Relaxed surfaces of HgZn4Pt5 (P4/mmm)

Miller indices refer to the conventional cell with roughly a = 2.9 Å, c = 17.9 Å. A slab's termination, or an adsorbate's site, needn't be the most stable one. Unless it was free, the lattice is the bulk crystal's, which may come from another functional.

A (001) slab (2 Hg, 10 Pt and 8 Zn atoms), relaxed in r2SCAN:
20
Lattice="4.0879 0 0 0 4.0879 0 0 0 31.9612" pbc="T T F"
Hg 0 0 7.29
Pt 2.044 0 9.239
Pt 0 2.044 9.239
Zn 2.044 2.044 10.842
Zn 0 0 10.867
Pt 2.044 0 12.575
Pt 0 2.044 12.575
Zn 0 0 14.274
Zn 2.044 2.044 14.272
Pt 2.044 0 15.981
Pt 0 2.044 15.981
Zn 0 0 17.689
Zn 2.044 2.044 17.687
Pt 2.044 0 19.386
Pt 0 2.044 19.386
Zn 0 0 21.119
Zn 2.044 2.044 21.094
Pt 2.044 0 22.722
Pt 0 2.044 22.722
Hg 2.044 2.044 24.672

A (001) slab (1 Hg, 5 Pt and 4 Zn atoms), relaxed in r2SCAN with the first 4 atoms held:
10
Lattice="2.8906 0 0 0 2.8906 0 0 0 29.8539" pbc="T T F"
Zn 0 0 12.169
Pt 1.445 1.445 13.873
Zn 0 0 15.578
Pt 1.445 1.445 17.278
Pt 1.445 1.445 7.141
Zn 0 0 8.721
Pt 1.445 1.445 10.484
Zn 0 0 18.994
Pt 1.445 1.445 20.645
Hg 0 0 22.844

A (105) slab (5 Hg, 25 Pt and 20 Zn atoms), relaxed in r2SCAN:
50
Lattice="2.8906 0 0 0 22.8832 0 0 0 23.6052" pbc="T T F"
Hg 0 13.862 6.923
Zn 0 9.025 7.132
Zn 0 4.573 7.186
Zn 0 0.123 7.296
Pt 1.445 6.811 7.338
Pt 1.445 11.223 7.255
Pt 1.445 2.365 7.439
Zn 0 18.542 7.386
Pt 1.445 20.788 7.525
Pt 1.445 16.348 7.573
Zn 0 7.199 9.446
Pt 1.445 9.397 9.367
Zn 0 2.706 9.547
Pt 1.445 4.918 9.471
Hg 0 12.051 9.517
Pt 1.445 0.447 9.579
Zn 0 21.115 9.632
Zn 0 16.658 9.69
Pt 1.445 18.86 9.663
Pt 1.445 14.484 9.83
Zn 0 5.369 11.633
Pt 1.445 7.585 11.592
Pt 1.445 3.132 11.715
Zn 0 0.898 11.762
Hg 0 10.103 11.803
Zn 0 19.308 11.844
Pt 1.445 21.545 11.803
Pt 1.445 17.075 11.89
Pt 1.445 12.621 12.013
Zn 0 14.837 11.973
Pt 1.445 5.722 13.776
Pt 1.445 1.346 13.942
Zn 0 3.548 13.916
Pt 1.445 19.76 14.026
Zn 0 21.975 13.973
Hg 0 8.155 14.088
Pt 1.445 15.288 14.135
Zn 0 17.5 14.058
Pt 1.445 10.81 14.238
Zn 0 13.008 14.159
Pt 1.445 3.859 16.032
Pt 1.445 22.302 16.08
Zn 0 1.665 16.22
Pt 1.445 17.841 16.167
Pt 1.445 8.984 16.35
Pt 1.445 13.396 16.267
Zn 0 20.084 16.309
Zn 0 15.633 16.419
Zn 0 11.181 16.473
Hg 0 6.344 16.682
